Relaxed surfaces of AgBaF6 (R-3m)

Miller indices refer to the conventional cell with roughly a = 7.7 Å, c = 7.3 Å. A slab's termination, or an adsorbate's site, needn't be the most stable one. Unless it was free, the lattice is the bulk crystal's, which may come from another functional.

A (11-20) slab (2 Ag, 2 Ba and 12 F atoms, net moment 2 μB), relaxed in RPBE:
16
Lattice="5.2195 0 0 -1.7109 6.5291 0 0 0 22.5127" pbc="T T F"
F 3.206 2.403 7.819
F 0.303 4.127 7.819
F 0.167 1.344 9.14
Ag -0.855 3.265 9.143
F 3.341 5.185 9.14
Ba 2.61 0 9.365
F 3.172 2.46 10.522
F 0.337 4.069 10.522
F 1.192 0.805 11.991
F 2.317 5.724 11.991
Ba 1.754 3.265 13.147
Ag 0 0 13.369
F 4.197 1.921 13.373
F -0.688 4.608 13.373
F 1.158 0.862 14.694
F 2.351 5.667 14.694

A (11-20) slab with C added as an adsorbate (2 Ag, 2 Ba, 1 C and 12 F atoms, net moment 1.7 μB), relaxed in RPBE with the first 8 atoms held:
17
Lattice="5.2195 0 0 -1.7109 6.5291 0 0 0 22.5127" pbc="T T F"
F 3.206 2.403 6.569
F 0.302 4.127 6.569
F 0.167 1.344 7.889
Ag -0.855 3.265 7.893
F 3.341 5.185 7.889
Ba 2.61 0 8.115
F 3.172 2.46 9.271
F 0.337 4.069 9.271
F 1.568 0.323 11.002
F 1.941 6.206 11.002
Ba 1.754 3.265 11.173
C 2.61 0 11.799
F 2.962 1.032 12.56
F 0.547 5.497 12.56
F 0.453 1.962 13.059
F 3.056 4.567 13.059
Ag 0 0 13.945

A (11-20) slab with H added as an adsorbate (2 Ag, 2 Ba, 12 F and 1 H atoms, net moment 1 μB), relaxed in RPBE with the first 8 atoms held:
17
Lattice="5.2195 0 0 -1.7109 6.5291 0 0 0 22.5127" pbc="T T F"
F 3.206 2.403 6.569
F 0.302 4.127 6.569
F 0.167 1.344 7.889
Ag -0.855 3.265 7.893
F 3.341 5.185 7.889
Ba 2.61 0 8.115
F 3.172 2.46 9.271
F 0.337 4.069 9.271
F 1.669 0.518 10.488
F 2.3 5.426 11.164
Ba 1.572 2.764 11.514
F -0.977 3.872 12.223
Ag -1.459 5.781 12.41
F 4.9 1.114 12.636
F -0.024 6.095 13.727
F 1.57 4.203 14.016
H 0.916 4.927 13.982

A (11-20) slab with N added as an adsorbate (2 Ag, 2 Ba, 12 F and 1 N atoms, net moment 1 μB), relaxed in RPBE with the first 8 atoms held:
17
Lattice="5.2195 0 0 -1.7109 6.5291 0 0 0 22.5127" pbc="T T F"
F 3.206 2.403 6.569
F 0.302 4.127 6.569
F 0.167 1.344 7.889
Ag -0.855 3.265 7.893
F 3.341 5.185 7.889
Ba 2.61 0 8.115
F 3.172 2.46 9.271
F 0.337 4.069 9.271
F 1.718 6.156 10.488
Ba 1.806 3.949 11.537
F -0.831 4.93 12.126
F 1.405 1.466 12.68
Ag -1.522 6.512 13.314
F 2.281 5.177 13.88
F 4.338 2.484 14.147
N 4.595 1.257 14.746
F 0.442 1.549 15.597

A (11-20) slab with O added as an adsorbate (2 Ag, 2 Ba, 12 F and 1 O atoms, net moment 1.9 μB), relaxed in RPBE with the first 8 atoms held:
17
Lattice="5.2195 0 0 -1.7109 6.5291 0 0 0 22.5127" pbc="T T F"
F 3.206 2.403 6.569
F 0.302 4.127 6.569
F 0.167 1.344 7.889
Ag -0.855 3.265 7.893
F 3.341 5.185 7.889
Ba 2.61 0 8.115
F 3.172 2.46 9.271
F 0.337 4.069 9.271
F 1.789 0.473 10.503
F 2.338 5.226 11.537
Ba 2.221 2.509 11.811
F 4.794 1.35 12.302
Ag -1.404 6.038 12.521
F -0.752 4.207 12.821
F 1.754 0.335 13.553
O 1.593 3.127 14.997
F 1.95 4.397 15.381

A (11-20) slab with O added as an adsorbate (2 Ag, 2 Ba, 12 F and 1 O atoms, net moment 2 μB), relaxed in RPBE with the first 8 atoms held:
17
Lattice="5.2195 0 0 -1.7109 6.5291 0 0 0 22.5127" pbc="T T F"
F 3.206 2.403 6.569
F 0.302 4.127 6.569
F 0.167 1.344 7.889
Ag -0.855 3.265 7.893
F 3.341 5.185 7.889
Ba 2.61 0 8.115
F 3.172 2.46 9.271
F 0.337 4.069 9.271
F 1.799 6.025 10.482
F 1.26 1.239 11.506
Ba 1.423 3.953 11.723
F -1.169 5.101 12.25
Ag 5.024 0.409 12.509
F 4.364 2.232 12.828
F 1.885 6.076 13.542
F 1.953 3.035 15.28
O 1.749 1.684 15.437

A (11-20) slab with CO added as an adsorbate (2 Ag, 2 Ba, 1 C, 12 F and 1 O atoms, net moment 2 μB), relaxed in RPBE with the first 8 atoms held:
18
Lattice="5.2195 0 0 -1.7109 6.5291 0 0 0 22.5127" pbc="T T F"
F 3.206 2.403 6.569
F 0.302 4.127 6.569
F 0.167 1.344 7.889
Ag -0.855 3.265 7.893
F 3.341 5.185 7.889
Ba 2.61 0 8.115
F 3.172 2.46 9.271
F 0.337 4.069 9.271
F 1.13 0.836 10.756
F 2.251 5.758 10.753
Ba 1.697 3.29 11.924
Ag 5.166 0.026 12.132
F -0.751 4.632 12.119
F 4.145 1.947 12.163
F 1.118 0.87 13.458
F 2.306 5.695 13.46
O 0.797 3.617 15.394
C 0.24 3.828 16.366

A (11-20) slab with CO added as an adsorbate (2 Ag, 2 Ba, 1 C, 12 F and 1 O atoms, net moment 2 μB), relaxed in RPBE with the first 8 atoms held:
18
Lattice="5.2195 0 0 -1.7109 6.5291 0 0 0 22.5127" pbc="T T F"
F 3.206 2.403 6.569
F 0.302 4.127 6.569
F 0.167 1.344 7.889
Ag -0.855 3.265 7.893
F 3.341 5.185 7.889
Ba 2.61 0 8.115
F 3.172 2.46 9.271
F 0.337 4.069 9.271
F 1.165 0.815 10.754
F 2.273 5.755 10.762
Ba 1.722 3.278 11.931
Ag 5.198 0.01 12.133
F -0.732 4.61 12.126
F 4.193 1.938 12.177
F 1.161 0.829 13.461
F 2.336 5.694 13.471
C 1.168 3.444 15.342
O 0.904 3.507 16.446

A (11-20) slab (3 Ag, 3 Ba and 18 F atoms, net moment 3 μB), relaxed in r2SCAN:
24
Lattice="4.972 0 0 -1.4862 6.3122 0 0 0 26.0051" pbc="T T F"
F 3.024 2.423 7.854
F 0.462 3.889 7.854
F 0.068 1.267 9.111
Ag -0.743 3.156 9.143
F 3.418 5.045 9.111
Ba 2.486 0 9.374
F 3.019 2.468 10.491
F 0.466 3.844 10.491
F 1.3 0.783 11.646
F 2.186 5.529 11.646
Ag 0 0 13.003
F 4.193 1.791 13.003
Ba 1.743 3.156 13.003
F -0.707 4.522 13.003
F 1.3 0.783 14.359
F 2.186 5.529 14.359
F 3.019 2.468 15.514
F 0.466 3.844 15.514
Ba 2.486 0 16.631
F 0.068 1.267 16.894
Ag -0.743 3.156 16.862
F 3.418 5.045 16.894
F 3.024 2.423 18.151
F 0.462 3.889 18.151

A (01-12) slab (4 Ag, 4 Ba and 24 F atoms, net moment 4 μB), relaxed in r2SCAN:
32
Lattice="4.972 0 0 0 7.5386 0 0 0 28.9372" pbc="T T F"
F 0.829 0 7.986
F 3.799 1.544 9.04
F 3.799 5.995 9.04
Ag 4.932 0 9.636
Ba 2.44 3.769 9.92
F 1.255 1.357 10.42
F 1.255 6.182 10.42
F 4.935 3.769 10.954
F 4.119 0 11.372
F 2.979 2.452 12.278
F 2.979 5.086 12.278
Ba 1.674 0 12.809
Ag 4.247 3.769 12.95
F 0.541 2.456 13.604
F 0.541 5.083 13.604
F 4.172 0 14.032
F 3.542 3.769 14.905
F 2.201 1.313 15.334
F 2.201 6.225 15.334
Ag 3.468 0 15.988
Ba 1.069 3.769 16.128
F 4.735 1.317 16.66
F 4.735 6.222 16.66
F 3.596 3.769 17.565
F 2.78 0 17.983
F 1.488 2.413 18.518
F 1.488 5.126 18.518
Ba 0.303 0 19.017
Ag 2.783 3.769 19.301
F 3.916 2.226 19.897
F 3.916 5.313 19.897
F 1.914 3.769 20.951

A (12-32) slab (6 Ag, 6 Ba and 36 F atoms, net moment 2 μB), relaxed in r2SCAN:
48
Lattice="6.4848 0 0 -1.1395 8.9584 0 0 0 26.9083" pbc="T T F"
F -0.273 4.27 7.909
F 1.867 5.941 7.987
Ag -0.014 6.162 8.201
F 4.594 6.441 8.348
F 4.865 0.364 8.397
F 0.341 8.076 8.365
Ba 0.388 1.726 8.615
F 2.994 3.155 8.589
Ba 2.756 7.582 9.977
F 2.597 1.139 10.26
F 5.183 2.723 10.39
Ag 3.193 3.057 10.458
F 0.521 6.155 10.482
F 6.208 0.053 10.572
F 1.218 3.424 10.582
F 3.781 4.981 10.659
Ba -0.557 4.543 12.3
F 4.735 7.089 12.302
F 3.399 2.956 12.353
F 1.813 5.98 12.419
F 0.683 8.469 12.417
Ag 5.318 8.909 12.538
F 4.612 0.434 12.645
F 0.547 1.781 12.738
F 1.556 4.005 14.171
F 3.975 5.353 14.263
Ag 2.13 5.836 14.371
F 0.281 6.276 14.492
F -0.85 8.764 14.489
Ba 2.66 1.244 14.608
F 5.189 2.83 14.555
F 2.713 7.656 14.606
F 4.806 0.806 16.249
F 0.885 2.363 16.327
F 2.38 5.733 16.337
F 0.443 8.59 16.426
Ag 5.394 2.73 16.451
F 3.405 3.064 16.518
F -0.494 4.648 16.648
Ba 4.693 7.163 16.932
F 5.594 2.631 18.319
Ba 1.715 4.06 18.293
F 3.723 5.422 18.511
F 0.623 6.668 18.543
F 2.854 8.304 18.56
Ag 0.977 8.583 18.708
F -0.904 8.804 18.922
F 2.376 1.516 19

A (12-32) slab (9 Ag, 9 Ba and 54 F atoms, net moment 5 μB), relaxed in r2SCAN:
72
Lattice="6.4848 0 0 -1.1395 8.9584 0 0 0 33.0173" pbc="T T F"
F -0.418 4.292 8.012
F 1.761 5.906 8.135
Ag -0.119 6.18 8.299
F 4.495 6.514 8.379
F 0.285 8.092 8.398
F 4.724 0.383 8.484
F 2.942 3.111 8.622
Ba 0.296 1.731 8.695
Ba 2.649 7.587 10.109
F 2.522 1.188 10.372
F 5.142 2.699 10.48
Ag 3.139 3.07 10.497
F 0.31 6.215 10.525
F 5.049 8.907 10.547
F 1.155 3.499 10.583
F 3.728 4.955 10.635
F 3.344 3.019 12.396
Ba 5.905 4.522 12.414
F 4.658 7.058 12.389
F 0.629 8.414 12.497
Ag 5.26 8.885 12.544
F 4.549 0.426 12.563
F 1.909 5.917 12.583
F 0.513 1.758 12.667
F 1.413 3.845 14.216
F 3.982 5.332 14.406
Ag 2.086 5.798 14.48
Ba 2.599 1.324 14.564
F 5.12 2.668 14.579
F 0.185 6.25 14.567
F -0.981 8.872 14.556
F 2.736 7.756 14.742
F 4.73 0.801 16.433
F 2.259 5.703 16.389
F 0.869 2.118 16.491
Ag 5.345 2.615 16.509
F 3.337 3.111 16.527
Ba 4.776 7.094 16.509
F -0.524 4.428 16.584
F 0.807 8.484 16.628
F 0.331 6.432 18.275
F 5.571 2.561 18.438
Ba 1.607 3.905 18.453
F 4.047 5.316 18.461
F 2.881 7.938 18.451
Ag 0.98 8.389 18.537
F -0.916 8.856 18.611
F 2.793 1.385 18.801
F 3.693 3.471 20.35
F 1.158 8.271 20.435
F -0.343 4.803 20.455
Ag 4.291 5.303 20.473
F 2.438 5.773 20.52
Ba 4.786 0.707 20.603
F 0.861 2.21 20.622
F 4.893 7.129 20.629
F 0.478 0.275 22.382
F 3.051 1.73 22.435
Ag 1.067 2.16 22.52
F 5.549 2.53 22.537
F 4.503 5.281 22.47
F 2.756 7.972 22.492
F 1.684 4.041 22.645
Ba 0.418 6.601 22.908
Ba 3.91 3.498 24.323
F 1.264 2.118 24.395
F -0.519 4.846 24.533
F 2.781 6.095 24.619
F 5.056 7.673 24.639
Ag 3.185 8.008 24.718
F 1.306 8.281 24.882
F 4.623 0.937 25.005

A (10-10) slab (5 Ag, 5 Ba and 30 F atoms, net moment 5 μB), relaxed in r2SCAN:
40
Lattice="7.2108 0 0 0 7.5386 0 0 0 27.5838" pbc="T T F"
F 1.544 3.769 7.922
F 6.101 2.476 8.616
F 6.101 5.063 8.616
Ag 0.082 3.769 9.365
Ba 3.701 3.769 9.618
F 6.009 0 10.1
F 1.233 2.417 10.155
F 1.233 5.122 10.155
F 3.532 1.32 10.694
F 3.532 6.219 10.694
F 6.002 3.769 10.978
Ag 4.811 0 11.561
Ba 1.172 0 11.657
F 3.738 3.769 12.227
F 6.074 1.334 12.391
F 6.074 6.204 12.391
F 1.215 2.425 13.007
F 1.215 5.114 13.007
F 3.595 0 13.056
Ag 2.404 3.769 13.792
Ba 6.009 3.769 13.792
F 1.213 0 14.528
F 3.592 2.425 14.577
F 3.592 5.114 14.577
F 5.944 1.334 15.193
F 5.944 6.204 15.193
F 1.07 3.769 15.357
Ba 3.635 0 15.927
Ag 7.207 0 16.023
F 6.016 3.769 16.606
F 1.276 1.32 16.89
F 1.276 6.219 16.89
F 3.574 2.417 17.429
F 3.574 5.122 17.429
F 6.009 0 17.483
Ba 1.107 3.769 17.966
Ag 4.725 3.769 18.219
F 5.917 2.476 18.968
F 5.917 5.063 18.968
F 3.263 3.769 19.662

A (21-31) slab (5 Ag, 5 Ba and 30 F atoms, net moment 3 μB), relaxed in r2SCAN with the first 16 atoms held:
40
Lattice="4.972 0 0 -2.2292 10.191 0 0 0 27.7679" pbc="T T F"
F 3.483 3.242 11.886
F 1.467 7.229 12.038
F 2.953 0.378 12.181
Ba 1 4.47 12.375
F -0.953 8.563 12.569
F 0.533 1.712 12.712
F 3.488 5.698 12.864
Ag 2.743 7.403 13.542
F 1.997 9.107 14.221
F 2.21 2.902 14.373
F 1.467 6.242 14.515
Ba 1.743 0.144 14.71
F -0.21 4.237 14.904
F -0.953 7.577 15.047
F 4.231 1.372 15.199
Ag 3.486 3.076 15.877
F 1.143 6.824 8.328
F -1.514 8.01 8.462
Ag 2.767 6.392 9.222
F 3.067 1.282 9.721
F 2.023 4.81 9.96
Ba 0.267 8.825 10.16
F 0.507 2.546 10.251
F -0.612 6.197 10.295
F 2.787 9.843 10.488
Ag 4.257 1.472 11.218
F 2.742 4.794 16.579
F 2.202 1.863 16.882
F 0.812 8.816 16.882
Ba 0.338 5.994 17.035
F -1.719 10.114 17.321
F -0.281 3.274 17.356
F 2.879 7.273 17.613
Ag 2.093 8.946 18.322
F 0.946 4.413 18.959
F 3.596 0.402 19.088
Ba 1.077 1.949 19.324
F 0.933 7.806 19.298
F -1.612 9.099 19.729
F 3.517 2.253 20.164

A (22-43) slab (7 Ag, 7 Ba and 42 F atoms, net moment 3 μB), relaxed in r2SCAN with the first 22 atoms held:
56
Lattice="6.4848 0 0 2.1029 12.3001 0 0 0 26.2356" pbc="T T F"
Ag 5.345 8.835 11.201
F 3.389 8.955 11.481
F 2.51 11.628 11.535
Ba 2.673 0.952 11.942
F 1.696 3.59 11.915
F 5.752 10.614 11.969
F 4.939 2.577 12.349
F 4.059 5.249 12.403
Ag 2.103 5.37 12.684
F 6.631 5.49 12.965
F 5.752 8.163 13.018
F 4.939 0.125 13.398
Ba 8.018 9.787 13.425
F 2.51 7.149 13.452
F 3.799 11.411 13.832
F 0.817 1.784 13.886
Ag 5.345 1.904 14.167
F 3.389 2.024 14.448
F 2.51 4.697 14.501
F 5.752 3.683 14.935
Ba 4.776 6.322 14.908
F 3.799 8.96 14.882
F 1.831 5.974 7.731
F 6.177 0.832 8.083
F 4.315 5.398 8.538
Ag 2.644 4.465 8.612
F 0.954 3.603 8.651
F 1.859 10.552 8.949
Ba 2.656 8.085 9.181
F 4.965 9.438 9.367
F 3.979 12.246 9.444
F 3.524 3.082 9.626
Ag 6.486 0.045 9.762
F 4.624 0.222 10.15
F 4.977 7.026 10.417
F 0.386 1.795 10.614
Ba 5.822 4.365 10.617
F 1.796 5.961 10.738
F 7.343 8.679 10.924
F 6.859 7.936 15.063
F 6.167 10.652 15.328
Ag 4.186 10.718 15.616
F 5.737 1.287 15.95
F 2.204 10.856 15.892
F 3.485 4.477 16.333
F 2.478 0.141 16.389
Ba 1.583 2.757 16.496
F 7.154 5.494 16.549
F 2.806 7.244 16.88
Ag 7.411 7.323 17.165
F 5.527 7.322 17.449
F 4.549 10.081 17.386
Ba 6.903 11.731 17.715
F 3.383 1.576 17.92
F 6.636 1.135 18.017
F 7.56 9.087 17.95
